Relaxed structures: amorphous SiO2/HfO2 with an oxide layer of 50% B and 50% Ba

Each slab has the added oxide between SiO2 below and HfO2 above. Learned potentials melted, quenched and relaxed it. DFT then relaxed only its middle, for up to 12 steps.

A slab (B4Ba4Hf24O106Si24), relaxed in r2SCAN:
162
Lattice="10.5 0 0 0 10.5 0 0 0 29" pbc="T T F"
O 1.267 0.123 5.146
O 6.557 0.323 5.34
O 2.345 2.781 5.318
O 0.49 7.967 5.251
O 9.202 10.196 5.387
O 3.813 0.568 5.458
O 9.549 5.747 5.639
O 5.148 8.707 5.747
Si 0.176 9.542 5.718
Si 2.338 1.19 5.776
O 1.743 5.409 5.803
O 7.135 4.186 5.964
O 4.388 4.452 6.031
Si 0.481 6.482 6.036
Si 5.132 10.328 6.003
O 7.004 6.656 6.06
Si 2.765 4.144 6.173
Si 8.097 5.47 6.34
Si 7.849 10.387 6.271
Si 6.256 7.944 6.678
Si 5.749 4.013 6.855
O 7.51 8.94 6.942
O 0.181 9.492 7.332
O 1.971 1.234 7.359
O 5.652 2.505 7.409
O 7.8 0.941 7.533
O 5.297 0.058 7.629
O 0.517 6.892 7.61
O 2.685 3.723 7.743
O 8.501 5.274 7.915
O 5.387 7.601 8.009
Si 6.307 1.23 8.18
O 5.978 4.854 8.245
Si 0.326 8.301 8.401
Si 2.272 2.344 8.489
Si 7.34 5.226 9.041
O 1.706 8.533 9.252
O 3.439 1.707 9.408
O 9.591 8.278 9.394
O 1.038 2.655 9.502
Si 5.651 7.41 9.599
O 7.083 6.664 9.727
O 6.375 1.352 9.802
O 7.617 4.188 10.207
O 4.487 6.546 10.358
O 5.887 8.802 10.411
Si 1.966 8.86 10.81
Si 3.248 1.132 10.912
B 1.23 2.742 10.866
Si 9.602 8.511 10.992
O 3.075 10.025 10.986
O 8.381 9.499 11.275
Si 6.098 1.535 11.415
O 1.884 1.729 11.534
O 0.507 9.213 11.452
O 0.884 3.821 11.567
O 4.515 1.714 11.704
O 9.372 7.089 11.66
O 2.496 7.596 11.653
Si 6.847 9.209 11.659
Si 7.533 4.219 11.833
Si 3.663 6.474 11.771
O 6.939 2.727 12.091
O 6.387 0.149 12.229
O 3.038 5.042 12.2
O 9.031 4.568 12.296
O 6.568 5.392 12.437
Si 1.598 4.551 12.85
Si 9.635 5.989 12.81
O 6.797 8.117 12.845
O 0.743 5.927 12.995
O 4.563 6.94 13.029
Si 6.146 6.685 13.359
O 1.486 3.769 14.248
O 8.996 6.409 14.182
O 8.095 3.539 14.588
Ba 1.714 8.263 14.79
O 6.383 6.544 14.915
O 6.17 2.027 15.019
O 10.14 9.615 15.018
B 6.921 3.153 15.153
Ba 6.168 9.842 15.363
Ba 10.076 1.886 15.506
Hf 8.142 5.407 15.685
B 9.192 9.368 15.932
O 1.956 6.247 16.027
O 3.601 3.93 16.092
O 6.463 4.072 16.106
O 3.959 8.759 16.16
Hf 1.688 4.398 16.287
O 8.656 8.151 16.328
O 8.592 0.052 16.481
O 4.046 0.904 16.525
Hf 4.935 2.602 16.646
O 9.76 4.612 16.596
Ba 4.564 6.379 17.016
O 1.329 2.759 17.649
O 7.518 5.853 17.602
Hf 3.497 9.869 17.74
O 1.576 9.585 17.822
O 6.484 1.893 17.92
O 6.855 9.35 18.046
O 9.133 2.383 18.084
O 2.497 5.139 18.335
Hf 8.202 7.67 18.34
Hf 8.318 0.521 18.476
Hf 8.648 4.281 18.622
O 4.222 3.412 18.77
O 9.441 9.137 18.776
O 9.692 6.309 18.928
O 4.281 8.345 18.865
B 3.032 4.062 19.036
O 4.623 0.455 19.316
Hf 0.639 2.251 19.482
Hf 0.72 9.5 19.635
Hf 5.715 2.172 19.717
Hf 0.906 5.774 19.697
Hf 5.767 9.248 19.739
O 9.917 0.701 19.757
O 7.208 3.742 19.934
O 10.193 4.042 19.867
O 1.898 0.621 20.105
O 2.23 3.823 20.142
O 1.583 7.595 20.095
O 7.168 7.707 20.083
O 7.098 0.562 20.153
O 0.738 2.283 21.787
O 5.985 2.288 21.793
O 0.73 5.786 21.791
O 5.982 5.782 21.778
O 0.732 9.277 21.793
O 5.985 9.278 21.786
O 3.263 2.281 21.986
O 8.511 2.285 21.981
O 3.256 5.782 21.979
O 8.509 5.785 21.99
O 3.26 9.28 21.981
O 8.51 9.286 21.994
Hf 2.147 0.531 22.272
Hf 7.398 0.535 22.276
Hf 2.146 4.031 22.27
Hf 7.395 4.035 22.271
Hf 2.142 7.532 22.275
Hf 7.397 7.534 22.271
Hf 4.731 2.282 23.375
Hf 9.982 2.284 23.37
Hf 4.732 5.781 23.363
Hf 9.98 5.783 23.378
Hf 4.731 9.279 23.368
Hf 9.983 9.283 23.38
O 0.776 0.533 23.743
O 6.024 0.531 23.744
O 0.775 4.035 23.743
O 6.025 4.038 23.743
O 6.024 7.528 23.739
O 3.584 0.53 23.799
O 8.836 0.54 23.804
O 3.584 4.033 23.796
O 8.833 4.032 23.8
O 0.774 7.534 23.753
O 3.584 7.532 23.795
O 8.832 7.535 23.805

A slab (B4Ba4Hf24O106Si24), relaxed in r2SCAN:
162
Lattice="10.5 0 0 0 10.5 0 0 0 29" pbc="T T F"
O 7.506 3.908 5.016
O 5.923 6.235 5.206
O 10.264 2.8 5.293
Si 8.931 3.667 5.802
O 4.933 3.802 5.849
Si 6.281 4.722 5.777
O 3.517 6.931 5.835
O 5.306 8.948 5.848
O 1.143 0.468 5.924
O 2.437 2.69 5.93
O 4.754 1.205 6.141
O 9.44 5.187 6.112
Si 5.055 7.336 6.071
Si 0.943 2.064 6.209
O 1.452 8.335 6.33
Si 3.985 2.627 6.478
O 1.377 5.684 6.655
Si 2.263 7.018 6.838
Si 4.836 10.209 6.806
Si 1.723 9.815 6.908
O 8.547 2.899 7.185
O 3.308 9.922 7.234
O 6.855 5.044 7.266
Si 10.419 5.594 7.333
O 5.298 7.05 7.659
O 0.447 2.175 7.778
O 3.798 2.827 8.083
O 10.167 6.987 8.11
O 5.816 10.239 8.112
Si 6.586 6.3 8.251
O 7.691 7.498 8.316
O 1.031 9.946 8.33
Si 9.658 3 8.364
O 2.628 7.058 8.418
O 10.247 4.505 8.516
Si 9.043 7.351 9.214
Si 5.792 0.404 9.65
O 6.35 5.529 9.622
Si 3.614 2.524 9.655
O 6.814 1.668 9.843
O 9.226 2.511 9.784
Si 0.59 9.481 9.82
O 4.35 1.108 9.906
O 9.645 8.673 9.891
Si 2.732 7.239 9.995
O 2.116 2.342 10.278
O 8.722 6.271 10.434
O 1.736 8.463 10.423
O 4.133 3.86 10.478
O 4.288 7.382 10.466
O 2.238 5.837 10.666
O 0.253 0.199 10.796
Si 7.954 2.362 10.756
O 6.107 9.807 10.796
Si 7.346 5.446 10.878
O 7.588 3.893 11.268
Si 3.217 4.803 11.453
O 8.481 1.354 11.895
Si 1.895 2.347 11.908
O 6.567 6.406 11.935
Si 5.026 7.007 11.892
Si 10.015 0.801 12.153
O 0.367 2.194 12.381
O 2.33 3.853 12.404
O 4.138 5.735 12.443
Si 6.013 9.651 12.465
O 2.792 1.203 12.586
O 4.973 8.359 12.735
O 5.27 0.481 13.023
Ba 9.552 7.853 13.114
O 7.351 9.253 13.199
O 10.169 10.315 13.365
Si 3.964 1.155 13.756
O 4.092 2.602 14.418
O 0.836 5.996 14.374
O 9.006 5.976 14.815
O 3.5 0.238 15.025
Ba 3.101 5.116 15.031
B 10.318 5.499 15.074
Ba 0.624 1.093 15.528
O 7.299 3.613 15.92
O 6.004 1.61 15.976
Ba 6.678 9.407 15.966
B 7.187 2.266 16.115
O 10.338 4.552 16.117
O 6.389 6.532 16.289
O 8.288 1.474 16.416
Hf 4.067 1.575 16.545
Hf 8.078 5.325 16.485
O 4.227 7.64 16.566
O 2.813 3.196 16.674
O 9.908 9.948 16.835
B 5.16 6.686 16.893
O 2.429 0.415 17.597
O 9.002 6.896 17.669
O 4.963 0.033 17.754
O 4.802 5.668 17.831
O 10.479 1.982 18.122
O 1.782 5.371 18.05
O 1.616 8.214 18.147
Hf 0.235 3.977 18.177
O 8.746 4.443 18.213
Hf 10.097 8.564 18.219
Hf 3.593 9.007 18.193
Hf 8.801 0.817 18.275
O 7.98 9.346 18.355
O 4.626 2.495 18.47
Hf 3.413 4.047 18.463
O 5.672 8.277 18.522
O 7.241 1.676 19.055
B 6.924 8.791 19.224
O 1.934 2.937 19.286
Hf 1.627 0.962 19.376
Hf 5.475 0.978 19.544
Hf 8.69 6.021 19.62
O 10.421 10.297 19.58
Hf 1.731 6.645 19.65
Hf 5.387 6.551 19.718
O 3.523 7.639 19.717
O 10.339 7.412 19.908
O 7.292 7.557 19.885
O -0.001 4.884 20.003
O 3.396 10.396 19.951
O 3.524 5.143 20.121
O 6.839 5.108 20.05
O 6.553 9.856 20.117
O 1.676 0.912 21.722
O 5.177 0.916 21.722
O 8.677 0.911 21.723
O 1.675 6.159 21.706
O 5.173 6.163 21.706
O 8.679 6.16 21.709
O 1.676 3.63 21.907
O 5.178 3.635 21.909
O 8.68 3.63 21.905
O 1.675 8.885 21.913
O 5.178 8.888 21.917
O 8.676 8.884 21.913
Hf 3.426 4.746 22.188
Hf 6.93 4.746 22.186
Hf 10.428 4.747 22.188
Hf 3.426 9.999 22.204
Hf 6.928 10 22.207
Hf 10.426 9.999 22.205
Hf 1.677 2.162 23.305
Hf 5.178 2.164 23.304
Hf 8.679 2.164 23.304
Hf 1.675 7.405 23.295
Hf 5.176 7.406 23.295
Hf 8.676 7.408 23.297
O 3.428 0.864 23.68
O 6.928 0.867 23.681
O 10.43 0.865 23.681
O 3.426 3.307 23.721
O 6.93 3.309 23.719
O 10.427 3.309 23.723
O 3.425 6.109 23.663
O 6.925 6.112 23.659
O 10.43 6.11 23.665
O 3.425 8.55 23.725
O 6.927 8.552 23.728
O 10.424 8.552 23.727

A slab (B4Ba4Hf24O106Si24), relaxed in r2SCAN:
162
Lattice="10.5 0 0 0 10.5 0 0 0 29" pbc="T T F"
O 0.204 5.249 5.181
O 2.096 7.242 5.314
O 9.776 2.42 5.435
O 10 7.893 5.536
O 7.37 8.236 5.519
O 7.091 1.838 5.581
O 4.869 7.239 5.65
O 8.949 10.359 5.644
Si 0.604 6.722 5.801
Si 10.411 3.842 6.017
Si 8.625 1.405 6.067
Si 8.78 8.806 6.117
O 4.255 3.054 6.186
Si 3.409 7.758 6.158
O 3.461 9.398 6.183
Si 6.324 7.329 6.371
Si 5.748 2.313 6.468
O 1.421 3.504 6.6
O 7.015 5.874 6.561
O 9.135 4.276 6.93
O 5.224 0.851 6.99
Si 2.862 2.906 7.107
Si 3.783 0.12 7.214
O 2.651 1.291 7.176
O 6.499 3.457 7.34
Si 7.624 4.631 7.384
O 0.657 6.54 7.418
O 3.221 7.095 7.637
O 8.755 1.414 7.71
O 6.136 8.044 7.835
O 8.639 8.682 7.766
Si 1.826 6.92 8.46
O 3.176 3.6 8.565
Si 7.291 8.768 8.725
O 3.758 9.966 8.675
O 7.843 4.937 8.948
O 7.026 10.352 8.973
Si 8.081 1.071 9.137
O 1.739 8.283 9.371
O 7.26 2.361 9.623
O 1.929 5.731 9.558
Si 2.564 4.275 9.931
Si 3.017 9.221 9.885
Si 7.514 3.877 10.13
O 7.638 8.004 10.085
O 9.244 0.705 10.196
O 4.173 8.261 10.531
O 1.401 3.522 10.794
O 6.224 4.337 10.935
O 3.756 4.447 10.98
O 2.444 10.234 10.991
O 8.749 3.815 11.146
O 4.925 2.088 11.577
Si 4.977 3.706 11.732
Si 7.803 8.134 11.705
Si 9.301 0.309 11.778
O 5.282 10.261 11.844
Si 4.908 8.675 11.935
O 8.185 9.68 12.073
O 0.252 10.233 12.135
B 4.564 0.895 12.165
O 6.278 7.887 12.273
Si 1.235 3.374 12.428
O 8.869 7.165 12.369
Ba 0.93 7.289 12.358
Si 1.883 0.253 12.498
Si 8.849 3.231 12.649
O 8.845 1.604 12.672
O 1.398 1.821 12.765
O 3.516 0.775 13.021
O 3.78 8.271 13.016
O 10.297 3.799 13.058
O 2.138 4.52 13.154
O 5.116 4.093 13.284
O 7.733 3.819 13.638
O 1.936 9.555 13.689
B 3.146 8.961 14.047
Si 6.255 3.7 14.409
B 1.864 4.954 14.479
O 1.208 6.138 14.712
O 6.011 2.254 15.001
Ba 8.401 6.635 14.957
O 3.623 8.885 15.267
O 2.211 4.196 15.542
O 6.286 4.911 15.485
Ba 3.511 1.741 15.902
O 9.293 8.878 15.879
Ba 7.769 0.564 15.959
O 9.612 4.785 16.199
O 9.3 2.508 16.84
B 8.919 3.815 16.837
Hf 1.116 5.382 16.928
Hf 3.811 8.397 17.199
O 5.261 6.937 17.307
O 4.819 10.143 17.331
Hf 5.811 5.07 17.477
Hf 10.365 8.842 17.476
O 1.851 9.193 17.462
O 1.738 1.221 17.648
O 7.766 4.116 17.639
O 4.484 3.638 17.667
O 10.336 6.81 17.728
O 2.575 6.631 17.783
O 0.895 3.952 18.162
O 9.931 0.116 18.289
O 7.171 0.364 18.367
Hf 0.18 2.121 18.421
O 9.054 8.501 19.195
Hf 2.141 10.471 19.238
O 3.775 8.859 19.307
Hf 5.367 10.48 19.255
O 3.752 1.29 19.472
O 6.016 4.641 19.54
O 8.944 1.956 19.73
Hf 4.329 3.348 19.679
Hf 7.746 3.512 19.701
Hf 9.775 6.704 19.726
Hf 2.757 6.9 19.81
Hf 8.438 10.353 19.762
O 3.512 5.124 19.983
O 8.582 5.25 20.037
O 1.12 1.528 20.124
O 6.151 2.046 20.095
O 1.03 5.84 20.096
O 1.239 8.699 20.085
O 6.6 9.18 20.17
O 4.866 0.076 21.734
O 10.117 0.077 21.733
O 4.866 3.576 21.735
O 10.117 3.575 21.73
O 4.866 7.075 21.732
O 10.116 7.081 21.732
O 2.145 0.08 21.927
O 7.395 0.073 21.933
O 2.145 3.579 21.929
O 7.393 3.572 21.929
O 2.144 7.081 21.924
O 7.394 7.077 21.93
Hf 1.031 1.829 22.215
Hf 6.279 1.823 22.219
Hf 1.03 5.33 22.212
Hf 6.28 5.324 22.217
Hf 1.027 8.83 22.213
Hf 6.28 8.825 22.218
Hf 3.614 0.077 23.319
Hf 8.867 0.075 23.321
Hf 3.616 3.578 23.32
Hf 8.867 3.574 23.316
Hf 3.614 7.078 23.316
Hf 8.867 7.077 23.318
O 2.469 1.829 23.744
O 4.911 1.825 23.692
O 7.72 1.826 23.746
O 10.162 1.828 23.689
O 2.47 5.33 23.739
O 4.912 5.329 23.692
O 7.722 5.324 23.741
O 10.163 5.329 23.686
O 2.463 8.829 23.743
O 4.905 8.825 23.686
O 10.158 8.83 23.688
O 7.715 8.826 23.751

A slab (B4Ba4Hf24O106Si24), relaxed in r2SCAN:
162
Lattice="10.5 0 0 0 10.5 0 0 0 29" pbc="T T F"
O 7.592 0.254 5.262
O 5.003 0.852 5.253
O 8.409 8.034 5.268
O 2.281 0.068 5.539
O 10.147 10.115 5.488
O 7.334 5.437 5.64
O 4.732 4.597 5.702
O 6.743 2.852 5.808
Si 8.635 9.6 5.79
Si 6.46 1.243 5.923
O 3.147 2.494 6.006
O 2.041 4.934 5.976
Si 3.574 0.929 6.051
O 9.927 5.965 6.073
Si 8.407 6.592 6.098
Si 6.264 4.363 6.258
Si 3.355 4.049 6.391
Si 0.918 10.482 6.437
Si 0.693 5.272 6.844
O 0.814 1.424 7.159
O 8.428 9.501 7.399
O 3.861 0.274 7.527
O 6.341 0.931 7.515
O 0.218 3.897 7.508
O 7.872 6.981 7.59
O 0.94 9.397 7.641
O 5.873 8.886 7.706
O 6.105 4.55 7.889
O 3.555 4.084 8.016
O 1.153 6.205 8.071
Si 7.405 8.448 8.095
Si 0.314 2.493 8.25
Si 5.293 10.36 8.167
O 9.287 2.164 8.643
Si 4.897 4.13 8.93
Si 0.338 9.383 9.148
O 10.23 7.905 9.379
O 1.266 2.604 9.557
O 5.288 2.71 9.604
Si 0.673 6.61 9.554
O 9.633 10.343 9.581
O 5.315 0.087 9.743
O 7.486 8.418 9.702
Si 9.001 1.266 9.971
O 4.721 5.19 10.134
O 1.586 9.636 10.176
O 7.491 1.376 10.421
O 10.314 5.526 10.405
Si 5.831 1.451 10.511
O 1.9 7.074 10.518
Si 0.967 2.447 11.132
O 9.988 1.73 11.242
O 5.348 8.071 11.232
Si 6.947 8.059 11.161
Si 1.823 8.507 11.318
Si 4.628 4.843 11.722
O 7.417 6.593 11.673
O 2.182 1.718 11.896
O 3.589 3.632 11.901
O 5.356 1.449 12.001
O 0.746 3.782 12.048
Si 10.292 5.089 11.967
O 7.454 9.236 12.192
O 6.111 4.432 12.268
O 0.555 8.611 12.317
O 3.097 8.639 12.264
O 8.807 4.53 12.378
B 3.202 2.479 12.499
O 4.086 6.147 12.51
Si 4.435 7.745 12.534
Si 7.395 5.327 12.683
O 0.295 6.154 13.079
B 8.336 9.058 13.23
O 8.866 7.808 13.398
Si 10.472 7.7 13.533
O 3.487 2.178 13.796
O 4.986 8.174 13.955
Ba 5.679 0.178 14.128
Ba 9.684 2.158 14.056
O 8.628 10.066 14.079
O 7.359 5.482 14.292
B 2.712 1.399 14.627
O 0.38 8.311 14.966
O 1.461 1.712 15.089
O 3.28 0.341 15.266
O 1.921 5.3 15.669
Ba 3.053 7.629 15.777
Hf 9.439 9.586 16.073
O 9.117 0.995 16.155
Hf 7.331 6.017 16.194
O 8.024 7.966 16.155
O 6.534 10.354 16.764
Hf 2.119 0.84 16.979
O 5.687 7.159 17.024
O 8.867 5.313 17.245
O 3.144 2.699 17.327
Hf 1.852 4.383 17.268
O 6.28 4.638 17.304
O 0.64 9.916 17.278
O 0.429 2.835 17.625
O 3.331 9.827 17.558
B 5.825 0.312 17.84
Ba 8.03 2.485 17.938
Hf 7.005 8.515 17.874
O 5.523 1.609 18.077
O 3.395 5.768 18.069
O 8.862 9.302 18.127
O 0.777 5.856 18.491
Hf 5.43 5.77 18.667
O 5.691 9.739 18.789
O 7.301 6.741 18.969
O 2.075 1.082 19.102
Hf 9.301 5.884 19.134
Hf 3.885 2.469 19.235
Hf 0.065 9.429 19.217
O 1.877 8.312 19.414
Hf 3.683 9.444 19.435
Hf 0.669 2.522 19.554
O 2.174 3.879 19.578
Hf 2.356 6.335 19.668
O 4.889 4.164 19.846
O 4.357 7.478 19.843
O 10.054 0.758 19.919
O 9.718 4.069 19.917
O 9.877 7.655 19.954
O 4.337 0.727 20.097
O 3.211 2.431 21.591
O 8.46 2.435 21.602
O 3.208 5.935 21.595
O 8.456 5.937 21.608
O 3.207 9.427 21.591
O 8.454 9.43 21.604
O 0.487 2.433 21.796
O 5.74 2.431 21.792
O 0.485 5.932 21.796
O 5.739 5.931 21.789
O 0.483 9.428 21.8
O 5.736 9.428 21.797
Hf 4.626 0.679 22.074
Hf 9.875 0.68 22.086
Hf 4.625 4.18 22.074
Hf 9.873 4.181 22.088
Hf 4.622 7.679 22.077
Hf 9.869 7.681 22.09
Hf 1.965 2.429 23.179
Hf 7.21 2.429 23.186
Hf 1.959 5.929 23.182
Hf 7.204 5.93 23.189
Hf 1.963 9.427 23.181
Hf 7.208 9.428 23.189
O 3.258 0.677 23.545
O 3.258 4.176 23.548
O 0.818 0.68 23.608
O 6.063 0.681 23.608
O 8.505 0.682 23.557
O 0.817 4.183 23.61
O 6.061 4.183 23.605
O 8.504 4.177 23.563
O 0.816 7.677 23.612
O 3.258 7.682 23.555
O 6.061 7.676 23.608
O 8.504 7.684 23.568

A slab (B4Ba4Hf24O106Si24), relaxed in r2SCAN:
162
Lattice="10.5 0 0 0 10.5 0 0 0 29" pbc="T T F"
O 1.678 7.81 5.061
O 2.26 10.498 5.294
O 1.025 2.388 5.504
O 9.948 6.637 5.527
O 1.518 5.007 5.559
O 4.038 8.484 5.713
O 7.526 5.428 5.832
Si 1.042 6.544 5.843
Si 2.509 8.99 5.819
Si 2.102 1.363 6.169
O 3.497 2.172 6.159
O 5.747 3.474 6.234
O 5.216 6.1 6.194
O 5.687 0.768 6.319
Si 0.705 3.779 6.279
O 9.637 4.157 6.252
Si 9.001 5.64 6.381
Si 6.244 4.941 6.68
Si 4.938 7.596 6.722
Si 4.978 2.168 6.774
O 6.199 8.6 6.994
O 1.365 6.654 7.442
O 2.074 9.091 7.372
Si 6.011 10.142 7.461
O 1.629 1.094 7.718
O 0.963 3.523 7.881
O 8.922 6.267 7.873
O 7.383 0.137 8.128
O 4.189 7.248 8.09
O 9.574 1.588 8.178
O 6.573 4.87 8.287
O 4.911 2.234 8.417
Si 1.471 7.997 8.367
Si 0.591 2.062 8.521
O 4.709 10.22 8.486
O 10.448 8.305 8.794
Si 8.236 1.189 8.996
Si 9.213 7.267 9.143
O 7.415 2.548 9.207
Si 4.513 1.016 9.488
Si 7.013 4.042 9.612
Si 3.881 7.062 9.619
O 7.751 7.891 9.625
O 2.42 7.819 9.724
O 3.736 5.52 10.041
O 0.767 2.103 10.114
O 3.205 0.856 10.314
O 8.346 4.607 10.294
O 8.383 0.379 10.39
O 9.832 6.613 10.496
O 5.112 7.76 10.463
O 5.745 0.94 10.628
O 5.865 4.162 10.744
Si 6.71 7.886 10.89
Si 7.054 0.339 11.315
Si 4.434 4.696 11.261
Si 9.424 5.27 11.288
O 0.259 4.365 11.403
Si 0.391 2.764 11.523
O 6.723 9.301 11.72
O 3.597 3.412 11.752
O 9.393 2.23 11.858
O 7.088 6.773 11.951
Ba 3.447 9.61 12.082
O 4.47 5.718 12.518
O 7.445 1.129 12.688
O 1.431 2.373 12.709
O 8.847 5.501 12.794
B 8.666 1.752 12.878
Si 2.777 3.198 13.149
B 7.798 6.391 13.115
O 2.541 7.441 13.379
Si 3.287 6.069 13.629
O 2.406 4.673 13.723
O 9.059 1.974 14.154
O 3.673 2.342 14.188
O 7.507 6.768 14.341
O 3.903 10.207 14.569
O 9.369 10.158 14.862
O 4.174 6.128 15.017
B 9.131 0.934 15.138
Si 3.829 1.129 15.335
Ba 6.814 9.029 15.466
Ba 1.284 9.235 15.5
Ba 7.161 3.483 15.627
B 3.891 6.914 16.087
O 2.436 1.144 16.22
O 5.247 1.439 16.15
O 8.812 1.477 16.339
O 2.605 7.156 16.508
O 4.961 7.466 16.747
O 7.231 2.542 18.034
O 7.34 5.222 17.994
O 0.198 7.741 17.967
O 7.433 7.755 18.007
O 0.333 10.463 18.01
O 0.312 2.47 18.085
O 3.792 2.592 18.097
O 0.221 5.234 18.094
O 3.848 10.475 18.123
O 7.222 10.48 18.055
O 3.836 5.502 18.224
Hf 9.067 1.334 18.329
Hf 2.073 1.38 18.259
Hf 5.495 1.359 18.304
Hf 1.888 6.443 18.28
Hf 5.716 6.51 18.364
Hf 9.069 6.581 18.521
O 2.224 8.056 19.447
Hf 0.329 9.188 19.533
Hf 0.306 3.85 19.618
Hf 7.274 3.876 19.625
Hf 3.792 3.951 19.613
O 5.442 8.062 19.596
Hf 7.308 9.202 19.568
Hf 3.816 9.315 19.683
O 2.063 2.807 19.844
O 9.019 2.783 19.824
O 5.532 2.795 19.854
O 9.081 8.035 19.905
O 9.059 0.034 19.989
O 2.034 0.065 20.036
O 1.992 5.325 20.05
O 5.575 0.08 20.071
O 5.643 5.324 20.072
O 9.011 5.319 20.086
O 0.303 4.173 21.742
O 3.801 4.171 21.739
O 7.303 4.171 21.74
O 0.303 9.427 21.726
O 3.803 9.421 21.728
O 7.3 9.424 21.728
O 3.802 1.448 21.922
O 7.302 1.448 21.926
O 0.302 1.452 21.924
O 0.303 6.698 21.922
O 3.803 6.695 21.933
O 7.303 6.696 21.932
Hf 2.051 0.333 22.21
Hf 5.551 0.332 22.208
Hf 9.052 0.335 22.209
Hf 2.051 5.581 22.223
Hf 5.552 5.582 22.224
Hf 9.053 5.581 22.224
Hf 0.303 2.914 23.322
Hf 3.802 2.914 23.318
Hf 7.302 2.914 23.32
Hf 0.303 8.169 23.309
Hf 3.803 8.17 23.315
Hf 7.303 8.17 23.314
O 2.052 1.764 23.741
O 5.551 1.765 23.738
O 9.052 1.765 23.742
O 2.053 4.207 23.695
O 5.551 4.207 23.693
O 9.051 4.207 23.696
O 2.048 7.02 23.744
O 5.553 7.02 23.747
O 9.056 7.021 23.744
O 2.051 9.46 23.68
O 5.55 9.461 23.682
O 9.049 9.46 23.678

A slab (B4Ba4Hf24O106Si24), relaxed in r2SCAN:
162
Lattice="10.5 0 0 0 10.5 0 0 0 29" pbc="T T F"
O 0.426 2.668 5.047
O 5.72 2.302 5.112
O 3.056 2.138 5.169
O 8.345 2.953 5.2
O 6.562 4.777 5.678
Si 6.883 3.196 5.807
Si 9.728 3.36 5.908
Si 4.426 1.811 5.96
Si 1.737 2.535 6.003
O 10.031 4.957 6.033
O 4.343 6.039 6.002
O 3.531 8.483 6.08
O 1.696 6.511 6.181
O 4.562 0.267 6.337
Si 3.181 6.99 6.582
Si 5.746 5.693 6.727
O 1.871 3.975 6.771
Si 0.891 5.282 6.873
O 1.403 1.349 7.079
O 6.633 6.939 7.215
Si 4.098 9.515 7.203
O 4.299 2.592 7.383
O 6.863 2.815 7.402
O 9.836 2.84 7.462
O 9.449 0.381 7.937
Si 0.095 1.511 8.035
O 5.412 4.876 8.088
O 5.341 8.984 8.092
Si 5.512 3.273 8.202
O 3.284 7.019 8.217
O 7.892 8.933 8.264
O 0.522 5.616 8.411
Si 6.588 8.017 8.419
O 2.936 9.624 8.355
Si 2.584 8.211 9.096
Si 8.567 10.15 9.088
O 1.02 7.962 9.33
O 0.465 1.678 9.599
O 7.291 0.533 9.664
O 5.733 2.686 9.698
Si 0.142 6.609 9.676
O 9.08 6.635 9.763
O 6.366 7.433 9.891
O 9.708 9.976 10.272
Ba 8.551 4.275 10.355
O 4.633 0.447 10.51
Si 6.058 1.248 10.465
O 3.328 8.534 10.471
Si 0.372 0.534 10.784
O 1.934 0.112 11.073
O 0.755 5.974 11.063
Si 3.442 10.006 11.114
Si 6.104 6.806 11.361
O 4.471 6.726 11.61
O 6.975 5.551 11.723
O 6.597 1.572 11.934
O 10.302 1.131 12.14
O 0.236 3.683 12.093
Si 0.624 5.252 12.53
O 6.169 7.98 12.626
O 3.943 9.524 12.604
Si 4.505 7.961 12.717
Si 10.235 2.454 13.096
O 8.59 2.703 13.249
O 2.119 5.322 13.202
Si 7.126 1.987 13.434
O 10.011 5.687 13.567
O 6.15 3.191 13.89
O 4.69 5.004 13.866
O 3.72 7.408 14.004
Si 3.302 5.83 14.172
Ba 7.568 5.985 14.34
O 7.108 0.736 14.428
O 0.577 2.34 14.411
B 4.975 3.734 14.372
O 4.13 3.153 15.241
Ba 3.249 0.712 15.291
O 2.885 5.663 15.715
O 10.459 8.63 15.692
O 7.914 8.242 15.892
Ba 0.637 4.288 16.054
Hf 7.136 10.139 16.125
O 6.147 4.764 16.273
B 10.483 9.919 16.26
O 5.221 10.038 16.419
O 9.248 0.026 16.55
Si 9.339 7.873 16.637
O 1.196 10.427 16.616
O 9.335 6.261 16.868
Hf 4.065 4.609 16.998
B 6.456 3.859 17.235
O 7.005 0.896 17.845
O 7.68 3.595 17.777
O 5.42 3.227 17.879
O 2.712 3.582 17.874
O 3.494 1.068 18.082
O 9.823 8.547 18.099
O 7.01 9.011 18.291
O 10.279 3.933 18.375
O 3.433 9.022 18.426
Hf 5.153 10.381 18.542
Hf 1.871 0.02 18.616
Hf 8.713 5.149 18.648
O 4.25 5.897 18.567
Hf 8.69 0.014 18.733
O 10.496 0.895 18.733
O 6.688 5.865 18.946
B 5.354 5.618 19.545
O 1.621 6.751 19.6
Hf 6.831 2.679 19.711
Hf 3.36 2.769 19.669
Hf 3.407 7.61 19.832
O 5.218 1.514 19.92
Hf 0.067 2.649 19.877
O 8.861 6.73 19.885
Hf 0.039 7.835 19.925
Hf 6.96 7.78 19.898
O 1.907 1.475 20.037
O 8.457 1.554 19.984
O 5.23 4.268 20.205
O 5.278 9.217 20.238
O 1.55 9.275 20.235
O 8.573 4.035 20.319
O 8.687 9.255 20.33
O 1.702 3.896 20.358
O 5.194 6.713 20.475
O 3.426 2.877 21.943
O 6.933 2.875 21.946
O 10.423 2.877 21.946
O 3.424 8.129 21.936
O 6.928 8.124 21.938
O 10.423 8.129 21.935
O 3.427 0.155 22.132
O 6.926 0.152 22.127
O 10.423 0.155 22.13
O 3.423 5.402 22.139
O 6.926 5.401 22.139
O 10.421 5.403 22.138
Hf 1.671 4.288 22.429
Hf 5.174 4.29 22.43
Hf 8.673 4.284 22.433
Hf 1.673 9.541 22.416
Hf 5.175 9.538 22.42
Hf 8.674 9.535 22.416
Hf 3.426 1.624 23.525
Hf 6.927 1.617 23.525
Hf 10.423 1.62 23.526
Hf 3.421 6.877 23.522
Hf 6.924 6.874 23.525
Hf 10.422 6.876 23.522
O 1.674 0.474 23.945
O 5.178 0.473 23.948
O 8.672 0.469 23.946
O 1.676 2.915 23.9
O 5.173 2.916 23.9
O 8.675 2.912 23.908
O 1.671 8.168 23.888
O 5.17 8.17 23.894
O 8.674 8.167 23.894
O 1.671 5.727 23.953
O 5.173 5.729 23.952
O 8.671 5.725 23.955
